Relaxed surfaces of ZnNiIn4Al4F30 (P-1)

Miller indices refer to the conventional cell with roughly a = 8.7 Å, b = 8.5 Å, c = 7.2 Å, alpha = 113.1°, beta = 108.6°, gamma = 80.7°. A slab's termination, or an adsorbate's site, needn't be the most stable one. Unless it was free, the lattice is the bulk crystal's, which may come from another functional.

A (120) slab (12 Al, 90 F, 12 In, 3 Ni and 3 Zn atoms), relaxed in r2SCAN+rVV10:
120
Lattice="7.2431 0 0 2.2416 17.9838 0 0 0 24.9585" pbc="T T F"
F 6.534 11.59 7.035
F 3.556 1.123 7.225
F 2.364 15.369 7.195
F 2.444 9.092 7.638
F 6.224 5.578 7.687
F 4.229 11.009 8.144
F 1.288 0.258 8.244
F 2.96 6.179 8.176
F 6.767 2.677 8.299
F 6.313 9.423 8.349
F 7.558 14.54 8.328
F 8.045 7.31 8.423
F 2.454 13.16 8.355
F 5.715 16.796 8.429
F 4.562 3.82 8.458
Al 5.969 11.304 8.596
Al 3.059 0.542 8.725
In 6.056 7.444 8.844
In 2.303 10.967 8.775
Ni 2.006 14.849 8.792
In 6.721 0.687 9.004
Al 6.191 4.284 9.007
Al 2.406 7.817 8.974
F 5.511 13.013 9.03
Zn 5.692 14.932 8.992
In 2.695 4.348 9.116
F 2.408 2.314 9.207
F 4.156 8.129 9.208
F 8.752 16.562 9.228
F 0.693 4.684 9.304
F 7.664 11.526 9.268
F 3.691 15.18 9.287
F 4.766 0.907 9.419
F 5.556 5.728 9.919
F 1.815 9.235 9.882
F 5.554 10.787 10.345
F 2.661 0.117 10.467
F 2.338 6.888 10.507
F 8.868 14.304 10.507
F 6.134 3.45 10.623
F 2.925 11.558 10.687
F 6.677 8.051 10.822
F 6.197 15.401 10.818
F 7.29 0.949 10.934
F 3.45 4.452 10.968
F 8.09 10.571 11.878
F 6.491 13.076 11.86
F 4.21 14.214 11.911
F 1.353 3.482 12.035
F 3.155 9.32 12.019
F 2.553 16.62 11.959
F 7.509 17.807 11.972
F 7.023 5.834 12.052
F 4.735 6.993 12.075
F 3.595 2.282 12.156
Al 2.552 10.963 12.319
In 6.161 11.094 12.298
Al 5.882 14.686 12.389
In 3.297 0.266 12.459
Zn 2.784 7.453 12.479
Ni 6.406 7.453 12.479
In 2.272 14.64 12.499
Al 6.93 0.219 12.569
Al 3.017 3.942 12.64
In 6.651 3.811 12.661
F 1.974 12.623 12.803
F 2.413 5.586 12.939
F 8.076 7.912 12.883
F 5.789 9.071 12.907
F 4.215 11.423 12.924
F 1.358 0.691 13.047
F 7.544 15.082 12.986
F 5.257 16.269 12.999
F 6.321 1.829 13.098
F 4.721 4.334 13.081
F 2.119 10.453 13.991
F 5.522 13.956 14.025
F 6.134 6.854 14.137
F 8.856 17.488 14.141
F 2.644 3.347 14.272
F 6.678 11.455 14.335
F 3.943 0.601 14.451
F 3.231 8.017 14.452
F 2.908 14.788 14.491
F 7.257 4.118 14.614
F 7.256 9.177 15.039
F 3.754 5.67 15.077
F 8.046 13.999 15.539
F 5.148 3.38 15.69
F 4.876 10.221 15.654
F 6.301 16.327 15.731
F 4.119 17.709 15.672
F 1.413 6.776 15.751
In 2.874 10.558 15.842
F 3.161 12.592 15.752
F 7.301 1.892 15.929
Al 3.162 7.088 15.985
Al 6.621 10.621 15.952
In 6.091 14.218 15.954
Zn 9.362 17.957 15.966
In 6.755 7.461 16.115
Ni 3.563 0.056 16.167
In 3.265 3.939 16.184
Al 2.509 14.363 16.234
Al 6.843 3.601 16.363
F 4.767 7.595 16.536
F 8.25 11.085 16.501
F 2.096 16.093 16.53
F 5.254 0.365 16.63
F 3.115 1.745 16.603
F 6.499 5.482 16.61
F 6.045 12.228 16.66
F 4.281 14.648 16.714
F 1.34 3.896 16.815
F 2.609 8.727 16.783
F 3.125 5.813 17.32
F 6.588 9.327 17.271
F 2.013 13.783 17.733
F 5.446 17.52 17.764
F 6.278 3.315 17.924

A (2-10) slab (12 Al, 90 F, 12 In, 3 Ni and 3 Zn atoms), relaxed in r2SCAN+rVV10:
120
Lattice="7.2431 0 0 2.1958 17.9879 0 0 0 24.9545" pbc="T T F"
F 7.661 3.775 7.169
F 3.732 7.559 7.236
F 4.122 0.454 7.345
F 3.212 14.8 7.265
F 7.108 11.166 7.374
F 5.18 3.772 8.173
F 2.737 5.425 8.341
F 1.314 7.546 8.274
F 7.99 14.79 8.279
F 5.459 16.314 8.333
F 6.695 1.686 8.375
F 6.079 9.056 8.402
F 4.662 11.206 8.367
F 2.222 12.707 8.402
F 1.943 0.471 8.501
Al 6.96 3.435 8.662
Al 3.06 7.181 8.734
Al 2.516 14.489 8.77
In 3.307 3.577 8.939
In 6.647 7.192 8.938
Al 6.412 10.796 8.877
Ni 5.804 17.976 8.918
In 2.745 10.842 8.962
In 6.134 14.46 9.036
Zn 0.018 0.031 9.094
F 7.112 5.229 9.159
F 3.278 8.917 9.322
F 2.658 16.192 9.339
F 7.464 17.464 9.338
F 1.403 3.075 9.392
F 4.718 6.667 9.379
F 6.653 12.545 9.413
F 4.194 14.007 9.44
F 3.94 1.644 9.5
F 8.106 10.305 9.495
F 6.342 3.229 10.4
F 2.457 6.87 10.471
F 1.901 14.1 10.5
F 5.823 10.491 10.552
F 5.234 17.519 10.606
F 3.715 4.22 10.836
F 7.069 7.906 10.806
F 0.35 0.677 10.889
F 3.148 11.571 10.912
F 6.491 15.081 10.945
F 2.188 9.415 11.844
F 2.773 2.128 11.945
F 1.411 4.323 11.918
F 6.149 5.812 11.85
F 4.716 7.929 11.89
F 5.271 0.725 11.998
F 8.099 11.559 11.994
F 5.576 12.903 11.998
F 4.152 15.048 12.011
F 8.827 16.571 11.994
In 6.679 3.871 12.354
Al 6.401 7.536 12.418
Al 6.962 0.287 12.474
Al 3.066 3.829 12.48
In 2.799 7.437 12.463
Ni 2.49 11.052 12.477
Zn 6.112 11.052 12.477
Al 5.823 14.568 12.536
In 2.182 14.666 12.491
In 3.348 0.245 12.6
F 8.071 7.055 12.943
F 7.254 1.987 13.01
F 4.757 3.391 12.957
F 3.396 5.532 12.961
F 6.647 9.2 12.957
F 4.124 10.544 12.96
F 3.569 17.781 13.037
F 2.793 12.689 13.111
F 7.507 14.174 13.065
F 6.074 16.291 13.104
F 5.732 7.022 14.01
F 1.832 10.533 14.043
F 2.434 3.439 14.066
F 5.155 14.197 14.148
F 8.509 17.884 14.118
F 6.989 4.585 14.349
F 6.4 11.612 14.402
F 3.079 8.003 14.454
F 2.523 15.234 14.484
F 3.685 0.886 14.554
F 6.087 2.471 15.455
F 8.03 8.096 15.514
F 5.571 9.558 15.542
F 4.117 11.799 15.46
F 1.381 1.04 15.563
F 4.76 4.64 15.616
F 2.322 5.911 15.616
F 1.702 13.186 15.633
F 7.505 15.436 15.576
F 5.112 16.874 15.795
Zn 2.766 4.085 15.861
In 6.089 7.643 15.919
In 6.721 0.538 16.016
Ni 6.419 4.127 16.036
In 2.235 11.261 15.993
In 5.576 14.912 16.017
Al 5.811 11.307 16.077
Al 2.464 7.614 16.184
Al 1.92 14.922 16.22
Al 3.067 0.681 16.293
F 0.841 3.645 16.453
F 3.333 2.429 16.579
F 6.764 5.79 16.622
F 2.758 9.396 16.553
F 7.561 10.897 16.588
F 6.144 13.048 16.552
F 2.244 16.679 16.613
F 4.233 7.313 16.676
F 3.667 14.557 16.68
F 4.848 0.343 16.781
F 5.905 3.662 17.609
F 5.115 10.938 17.58
F 1.768 7.304 17.689
F 8.491 14.545 17.719
F 2.367 0.341 17.786

A (11-2) slab (12 Al, 90 F, 12 In, 3 Ni and 3 Zn atoms), relaxed in r2SCAN+rVV10:
120
Lattice="11.139 0 0 -0.7227 11.6519 0 0 0 24.9136" pbc="T T F"
F 0.055 11.65 7.133
F 5.143 2.188 7.155
F 9.109 5.72 7.599
F 2.417 8.128 7.574
F 7.813 8.623 7.606
F 1.8 5.154 8.049
F 8.701 2.773 8.133
F 2.714 2.186 8.183
F 4.882 9.18 8.186
F 8.957 11.611 8.187
F 4.308 0.081 8.343
F 0.197 7.056 8.338
F 10.484 9.581 8.339
F 6.959 4.524 8.493
Al 4.49 1.938 8.686
F 6.26 7.115 8.685
Ni -0.488 11.309 8.746
Al 1.909 6.857 8.84
In 9.372 7.659 8.77
In 2.977 9.815 8.8
In 1.234 3.358 8.911
Al 8.673 4.52 8.874
Al 6.509 8.863 8.933
F 6.611 10.715 8.906
In 8.042 1.003 8.963
F 0.284 1.443 9.149
F 10.51 4.185 9.093
Zn 5.317 5.438 9.054
F 3.64 6.495 9.103
F 4.415 3.715 9.174
F 1.196 11.029 9.226
F 6.203 1.708 9.382
F 1.9 8.356 9.843
F 8.648 6.015 9.872
F 8.012 8.793 9.919
F 3.986 1.55 10.415
F 1.515 5.986 10.421
F 10.114 10.967 10.428
F 8.415 3.674 10.49
F 5.685 8.724 10.567
F 10.319 7.865 10.69
F 1.759 3.251 10.833
F 3.534 10.277 10.753
F 8.713 0.992 10.856
F 6.108 5.74 10.896
F 6.425 0.625 11.918
F 5.666 3.467 11.86
F 3.88 5.256 11.871
F 1.266 9.952 11.944
F 10.69 2.865 11.987
F 3.129 8.029 12.009
F 7.375 10.442 11.992
F 1.32 1.031 12.103
F 9.957 5.746 12.054
F 8.071 7.492 12.089
In 4.664 1.602 12.397
In 2.084 6.314 12.433
Al 9.853 7.558 12.371
Al 2.959 9.796 12.39
Al 8.163 0.493 12.524
Al 1.269 2.732 12.543
In 9.039 3.975 12.481
Ni 5.561 5.145 12.457
In 6.458 8.687 12.517
Zn -0.37 10.971 12.457
F 3.051 2.798 12.825
F 9.803 9.258 12.811
F 7.993 2.26 12.904
F 1.165 4.543 12.86
F 0.432 7.424 12.927
F 3.024 11.499 12.921
F 9.856 0.337 12.969
F 7.242 5.033 13.043
F 4.698 9.664 12.995
F 5.456 6.822 13.054
F 5.015 4.549 14.018
F 9.363 7.038 14.081
F 2.41 9.297 14.057
F 7.588 0.012 14.16
F 0.803 2.424 14.223
F 5.437 1.566 14.347
F 2.708 6.615 14.424
F 9.608 4.304 14.493
F 7.136 8.739 14.499
F 0.286 10.974 14.486
F 3.11 1.496 14.994
F 2.474 4.274 15.042
F 9.222 1.933 15.07
F 4.92 8.581 15.531
F 6.707 6.574 15.74
F 9.203 10.912 15.688
F 7.482 3.794 15.811
F 0.613 6.104 15.821
F -0.3 8.846 15.765
Zn 5.806 4.852 15.859
Al 4.613 1.427 15.981
Al 2.449 5.769 16.04
In 9.889 6.931 16.002
In 3.08 9.287 15.951
F 3.789 11.226 16.008
In 8.146 0.474 16.114
In 1.75 2.63 16.144
Al 9.213 3.432 16.073
F 4.863 3.174 16.229
Al 6.632 8.351 16.228
Ni -0.251 10.632 16.167
F 4.163 5.765 16.421
F 0.638 0.708 16.575
F 10.926 3.233 16.575
F 6.815 10.208 16.571
F 6.24 1.109 16.727
F 8.408 8.103 16.73
F 1.443 10.33 16.727
F 2.421 7.516 16.781
F 9.322 5.135 16.864
F 3.309 1.666 17.307
F 8.706 2.161 17.34
F 2.013 4.569 17.314
F 5.979 8.101 17.759
F 10.345 10.291 17.78

A (100) slab (8 Al, 60 F, 8 In, 2 Ni and 2 Zn atoms), relaxed in r2SCAN+rVV10:
80
Lattice="7.2431 0 0 -3.3272 7.809 0 0 0 30.1227" pbc="T T F"
F 0.192 7.278 7.019
F 5.775 1.35 7.175
F 1.583 1.569 7.258
F 0.133 3.532 7.423
In 3.669 1.259 7.702
Al -0.001 1.812 8.01
F 3.841 3.233 8.015
F 2.782 5.621 7.995
F -1.974 5.211 8.866
F 0.258 0.4 8.996
In -0.053 4.618 9.236
Al 3.519 4.703 9.216
F -0.772 2.607 9.376
F 1.868 3.921 9.572
F 0.629 6.592 9.637
F 3.018 1.099 9.714
F 4.171 3.556 10.511
F 3.388 5.941 10.501
F 5.255 0.619 10.696
Ni 0.298 7.769 10.948
Zn 3.924 7.783 10.957
F -1.336 7.103 11.129
F -0.281 4.323 11.289
F 0.647 1.817 11.378
F 3.318 1.166 12.216
F 0.932 6.645 12.161
F 1.983 3.799 12.34
Al 0.311 3.132 12.515
In 3.945 3.223 12.539
F 5.869 2.528 12.752
F 3.618 7.461 12.882
F 4.58 5.108 13.048
F -0.004 4.424 13.78
F 0.91 2.091 13.86
F -1.358 7.049 14.009
Al 4.193 6.433 14.203
In 0.563 6.346 14.261
F 2.53 5.742 14.421
F 3.606 2.796 14.545
F 4.518 0.461 14.682
F 3.857 7.708 15.441
F 4.768 5.372 15.577
F 5.844 2.427 15.701
Al 4.182 1.735 15.919
In 0.568 1.822 15.861
F 2.489 1.12 16.114
F 1.135 3.745 16.342
F 0.221 6.078 16.263
F 3.794 3.06 17.074
F 4.757 0.707 17.24
F 2.506 5.64 17.371
In 4.429 4.945 17.584
Al 0.821 5.037 17.607
F -0.851 4.369 17.783
F -2.187 7.002 17.906
F 0.199 1.524 17.962
F 0.484 6.351 18.744
F 1.413 3.845 18.834
F 2.468 1.065 18.994
Ni 0.833 0.399 19.175
Zn 4.45 0.385 19.166
F 3.119 7.55 19.427
F 4.986 2.228 19.621
F 4.203 4.612 19.612
F -1.887 7.07 20.408
F 0.503 1.577 20.486
F -0.736 4.247 20.551
F 1.903 5.561 20.747
Al 4.855 3.465 20.906
In 1.184 3.551 20.886
F 0.874 7.768 21.127
F 3.106 2.957 21.257
F 5.593 2.548 22.127
F 4.534 4.935 22.107
Al 1.133 6.356 22.112
In -2.538 6.909 22.421
F 0.999 4.636 22.699
F -0.451 6.599 22.865
F 2.6 6.819 22.948
F 0.94 0.89 23.104

A (11-2) slab (20 Al, 150 F, 20 In, 5 Ni and 5 Zn atoms), relaxed in r2SCAN+rVV10 with the first 70 atoms held:
200
Lattice="11.139 0 0 -0.7227 11.6519 0 0 0 32.1159" pbc="T T F"
F 9.854 0.335 12.924
F 1.213 4.499 12.898
F 9.847 9.271 12.914
F 8.075 2.213 12.955
F 2.973 2.691 12.961
F 7.259 5.125 12.994
F 5.417 6.846 12.962
F 0.458 7.389 12.998
F 4.718 9.664 12.96
F 3.011 11.525 13.005
F 0.705 2.327 14.112
F 5.056 4.618 14.077
F 9.373 7.055 14.14
F 2.499 9.309 14.142
F 6.892 11.606 14.098
F 5.386 1.795 14.402
F 9.614 4.168 14.417
F 2.869 6.465 14.372
F 7.134 8.72 14.375
F 0.312 11.157 14.438
F 2.357 4.249 15.51
F 4.91 8.385 15.517
F 9.248 10.649 15.52
F 3.117 1.432 15.554
F 9.155 1.91 15.56
F 7.376 3.788 15.591
F 0.65 6.11 15.555
F 6.66 6.503 15.601
F -0.049 8.928 15.552
F 4.155 11.275 15.617
In 1.415 2.498 16.034
Al 2.408 5.964 16.048
Al 6.626 8.212 16.038
In 8.228 0.133 16.061
Al 4.849 1.395 16.078
Al 9.067 3.644 16.068
Zn 5.738 4.804 16.058
In 10.06 7.11 16.082
In 3.248 9.475 16.055
Ni -0.193 10.63 16.058
F 4.815 3.105 16.515
F 4.1 5.82 16.525
F 6.598 9.985 16.499
F 0.385 0.68 16.564
F 6.565 1.223 16.599
F 10.825 3.498 16.561
F 9.118 5.359 16.606
F 2.32 7.698 16.556
F 8.358 8.176 16.562
F 1.504 10.61 16.596
F 4.341 0.888 17.741
F 8.606 3.143 17.744
F 1.861 5.439 17.699
F 6.089 7.812 17.714
F 10.441 10.103 17.678
F 8.976 0.298 17.973
F 2.103 2.553 17.976
F 6.419 4.99 18.039
F -0.368 7.281 18.004
F 3.86 9.654 18.018
F -0.122 2.218 19.118
F 4.216 4.483 19.122
F 7.742 9.734 19.111
F 1.628 0.336 19.202
F 6.059 2.761 19.153
F 10.262 5.108 19.218
F 8.502 6.917 19.155
F 3.401 7.395 19.161
F 1.621 9.273 19.192
F 6.035 11.595 19.156
F 0.071 11.65 7.143
F 5.159 2.147 7.19
F 9.11 5.737 7.615
F 2.405 8.121 7.616
F 7.827 8.619 7.609
F 8.685 2.779 8.101
F 1.793 5.154 8.071
F 4.862 9.199 8.131
F 2.715 2.179 8.207
F 8.956 11.626 8.162
F 10.463 9.579 8.333
F 4.296 0.076 8.403
F 0.185 7.052 8.385
F 6.951 4.536 8.465
F 6.226 7.114 8.634
Al 4.488 1.928 8.721
Ni -0.498 11.304 8.745
In 9.372 7.662 8.828
In 8.022 1.006 8.918
In 1.226 3.353 8.92
Al 8.66 4.521 8.861
Al 1.898 6.853 8.876
Al 6.487 8.858 8.875
In 2.981 9.803 8.856
F 6.611 10.711 8.857
Zn 5.304 5.435 9.045
F 10.497 4.166 9.089
F 3.627 6.491 9.144
F 0.282 1.437 9.159
F 4.419 3.708 9.177
F 1.174 11.007 9.251
F 6.199 1.699 9.419
F 8.647 5.997 9.894
F 1.886 8.351 9.883
F 7.952 8.764 9.927
F 1.496 5.974 10.447
F 10.071 10.944 10.413
F 3.986 1.572 10.463
F 8.372 3.656 10.462
F 5.616 8.737 10.489
F 8.69 1.011 10.817
F 1.846 3.277 10.826
F 10.306 7.895 10.758
F 3.49 10.307 10.809
F 6.074 5.697 10.878
F 6.416 0.644 11.945
F 10.694 2.932 11.866
F 5.695 3.448 11.942
F 3.865 5.18 11.906
F 7.373 10.445 11.903
F 1.276 1.034 11.981
F 3.106 8.039 12.039
F 1.266 9.949 12.02
F 9.969 5.751 12.086
F 8.102 7.509 12.098
In 4.662 1.614 12.445
In 9 3.986 12.439
In 2.096 6.299 12.45
In 6.45 8.677 12.406
Zn -0.383 10.963 12.399
Al 8.164 0.48 12.474
Al 1.243 2.724 12.46
Ni 5.558 5.148 12.477
Al 9.869 7.558 12.462
Al 2.96 9.802 12.471
Ni 5.917 4.46 19.639
Al 3.311 9.127 19.642
Al 7.792 11.458 19.645
In 5.025 0.93 19.71
Al 1.606 2.05 19.653
In 9.379 3.308 19.666
In 2.475 5.622 19.677
Al 10.232 6.884 19.656
In 6.814 7.994 19.671
Zn -0.003 10.296 19.717
F 3.374 2.099 20.018
F 1.506 3.857 20.03
F 8.369 1.568 20.077
F 10.199 8.574 20.135
F 9.487 11.311 20.096
F 7.61 4.428 20.209
F 5.78 6.16 20.174
F 0.781 6.676 20.25
F 5.059 8.963 20.171
F 3.379 10.815 20.212
F 5.401 3.911 21.238
F 9.629 6.331 21.29
F 2.785 8.597 21.299
F 7.263 10.952 21.307
F 1.169 1.713 21.358
F 5.859 0.871 21.627
F 9.979 3.634 21.669
F 3.103 5.952 21.654
F 7.489 8.035 21.653
F 0.681 10.316 21.703
F 3.523 0.844 22.189
F 9.589 1.257 22.233
F 2.828 3.611 22.222
F 5.276 7.909 22.697
F 7.056 5.9 22.939
F 9.579 10.253 22.865
F 7.848 3.117 22.972
F 0.978 5.442 23.027
F 0.054 8.171 22.956
Zn 6.172 4.173 23.071
Al 4.988 0.75 23.241
Al 9.577 2.755 23.24
In 10.249 6.255 23.196
In 3.453 8.601 23.198
In 2.103 1.946 23.288
Al 2.816 5.087 23.254
F 4.141 10.548 23.258
In 7.772 11.457 23.26
Al 6.987 7.68 23.395
Ni 0.112 9.956 23.371
F 5.249 2.494 23.482
F 0.151 2.556 23.731
F 4.525 5.072 23.651
F 7.18 9.532 23.713
F 1.012 0.029 23.783
F 8.76 7.429 23.909
F 6.613 0.409 23.984
F 9.683 4.454 24.044
F 2.79 6.828 24.015
F 1.796 9.633 23.953
F 3.648 0.989 24.507
F 9.07 1.486 24.5
F 2.365 3.871 24.501
F 6.316 7.461 24.926
F -0.457 9.609 24.973

A (120) slab (20 Al, 150 F, 20 In, 5 Ni and 5 Zn atoms), relaxed in r2SCAN+rVV10 with the first 72 atoms held:
200
Lattice="7.2431 0 0 2.2416 17.9838 0 0 0 32.1349" pbc="T T F"
Al 6.946 0.238 12.566
F 2.496 5.546 12.945
F 1.913 12.638 12.922
F 7.543 15.114 12.913
F 1.38 0.747 12.993
F 6.328 1.875 12.994
F 4.757 4.343 12.999
F 8.042 7.887 13.02
F 5.787 9.023 13.047
F 4.167 11.444 13.008
F 5.257 16.276 12.955
F 2.728 3.267 14.147
F 6.07 6.738 14.076
F 2.127 10.431 14.132
F 5.576 14.044 14.09
F 8.915 17.615 14.2
F 3.354 7.821 14.346
F 7.3 4.186 14.4
F 2.9 15.005 14.415
F 3.957 0.714 14.471
F 6.693 11.393 14.456
F 5.271 3.11 15.548
F 8.102 13.992 15.539
F 6.482 16.414 15.5
F 4.227 17.549 15.527
F 0.289 1.906 15.602
F 3.7 5.577 15.553
F 1.404 6.706 15.554
F 7.012 9.161 15.592
F 4.726 10.323 15.633
F 3.113 12.799 15.624
Al 6.962 3.514 16.046
Al 3.082 7.214 15.981
In 2.767 10.807 16.05
In 6.136 14.365 16.049
Zn 0 0 16.067
Ni 3.622 0 16.067
In 3.349 3.619 16.086
In 6.718 7.177 16.085
Al 2.523 14.47 16.089
Al 6.403 10.77 16.154
F 6.372 5.185 16.51
F 4.759 7.661 16.501
F 2.472 8.823 16.543
F 9.196 16.078 16.533
F 5.258 0.434 16.608
F 3.002 1.57 16.635
F 1.383 3.992 16.596
F 8.081 11.278 16.581
F 5.785 12.407 16.582
F 4.214 14.874 16.587
F 6.585 2.979 17.72
F 2.791 6.591 17.679
F 2.185 13.798 17.735
F 5.527 17.27 17.664
F 6.131 10.163 17.788
F 0.57 0.369 17.935
F 3.909 3.94 18.045
F 7.358 7.553 18.003
F 6.757 14.717 17.988
F 3.414 11.246 18.059
F 5.317 6.539 19.127
F 3.698 8.961 19.088
F 1.443 10.097 19.115
F 4.728 13.641 19.136
F 3.157 16.108 19.141
F 8.104 17.237 19.142
F 4.228 1.708 19.18
F 1.942 2.87 19.222
F 7.571 5.346 19.213
F 6.989 12.437 19.19
Al 2.539 17.745 19.569
F 6.494 11.621 7.148
F 3.576 1.107 7.185
F 2.357 15.357 7.177
F 6.224 5.626 7.629
F 2.432 9.121 7.705
F 1.29 0.262 8.195
F 6.76 2.666 8.175
F 2.959 6.203 8.189
F 4.567 3.839 8.334
F 4.216 11.001 8.275
F 7.541 14.54 8.309
F 6.319 9.449 8.435
F 2.439 13.158 8.366
F 5.707 16.78 8.391
F 8.04 7.316 8.461
Al 3.064 0.524 8.678
Al 5.954 11.318 8.718
Ni 1.989 14.851 8.776
Al 6.202 4.29 8.875
In 6.06 7.473 8.895
In 2.288 10.989 8.889
In 6.722 0.695 8.955
In 2.709 4.332 9.036
Al 2.399 7.836 9.015
Zn 5.676 14.926 8.991
F 5.481 13.021 9.135
F 2.423 2.305 9.157
F 0.705 4.654 9.199
F 8.739 16.571 9.194
F 4.151 8.127 9.256
F 3.67 15.188 9.282
F 4.766 0.891 9.389
F 7.649 11.551 9.371
F 5.599 5.698 9.874
F 1.803 9.235 9.95
F 2.654 0.105 10.417
F 6.134 3.403 10.473
F 2.313 6.89 10.538
F 5.549 10.791 10.467
F 8.843 14.311 10.488
F 2.854 11.584 10.811
F 6.163 15.364 10.816
F 7.283 0.924 10.89
F 3.493 4.467 10.878
F 6.708 8.121 10.869
F 1.399 3.498 11.907
F 6.478 13.043 11.939
F 4.204 14.178 11.948
F 3.638 2.265 12.046
F 7.063 5.867 11.965
F 4.756 7.019 11.977
F 8.05 10.552 12.007
F 2.553 16.633 11.983
F 7.513 17.804 12.01
F 3.125 9.338 12.088
In 3.293 0.256 12.402
Al 5.876 14.663 12.41
In 6.671 3.831 12.463
Al 3.062 3.932 12.534
Zn 2.769 7.45 12.475
Ni 6.402 7.45 12.488
Al 2.503 10.961 12.461
In 6.119 11.075 12.451
In 2.258 14.623 12.467
Ni 3.083 10.534 19.647
Al 6.423 14.052 19.601
Al 3.609 3.321 19.724
In 7.226 3.361 19.668
In 3.366 6.909 19.684
Al 6.982 7.023 19.674
Zn 6.716 10.534 19.66
In 2.814 14.153 19.672
In 6.192 17.728 19.733
F 6.36 8.646 20.047
F 1.972 0.18 20.125
F 1.435 7.432 20.127
F 5.846 15.718 20.089
F 6.932 1.351 20.152
F 5.281 3.806 20.187
F 3.007 4.941 20.196
F 4.729 10.965 20.158
F 2.422 12.117 20.169
F 8.085 14.486 20.228
F 2.202 17.06 21.245
F 3.322 2.62 21.319
F 6.63 6.4 21.324
F 2.777 9.863 21.265
F 5.991 13.517 21.257
F 0.642 3.673 21.647
F 7.171 11.093 21.597
F 3.935 7.193 21.668
F 3.35 14.581 21.662
F 6.831 17.879 21.718
F 7.681 8.749 22.185
F 3.886 12.286 22.261
F 4.718 17.093 22.746
F 1.836 6.432 22.764
F 0.745 1.413 22.941
F 5.815 2.795 22.853
F 5.334 9.857 22.879
F 8.78 13.33 22.936
F 4.003 4.963 23
F 7.062 15.679 22.978
Zn 3.809 3.058 23.144
Al 7.086 10.148 23.12
In 6.775 13.652 23.099
In 7.197 6.995 23.246
In 3.424 10.511 23.24
In 2.763 17.288 23.18
Al 3.283 13.694 23.26
Ni 7.496 3.133 23.359
Al 3.531 6.666 23.417
Al 6.42 17.46 23.457
F 3.778 1.204 23.744
F 3.166 8.534 23.7
F 1.444 10.668 23.674
F 1.944 3.444 23.826
F 7.045 4.826 23.769
F 4.917 14.145 23.801
F 5.269 6.982 23.86
F 6.525 11.781 23.946
F 8.194 17.722 23.94
F 2.724 15.318 23.96
F 7.053 8.863 24.43
F 3.261 12.358 24.506
F 7.128 2.627 24.958
F 2.991 6.363 24.987
F 5.909 16.877 24.95
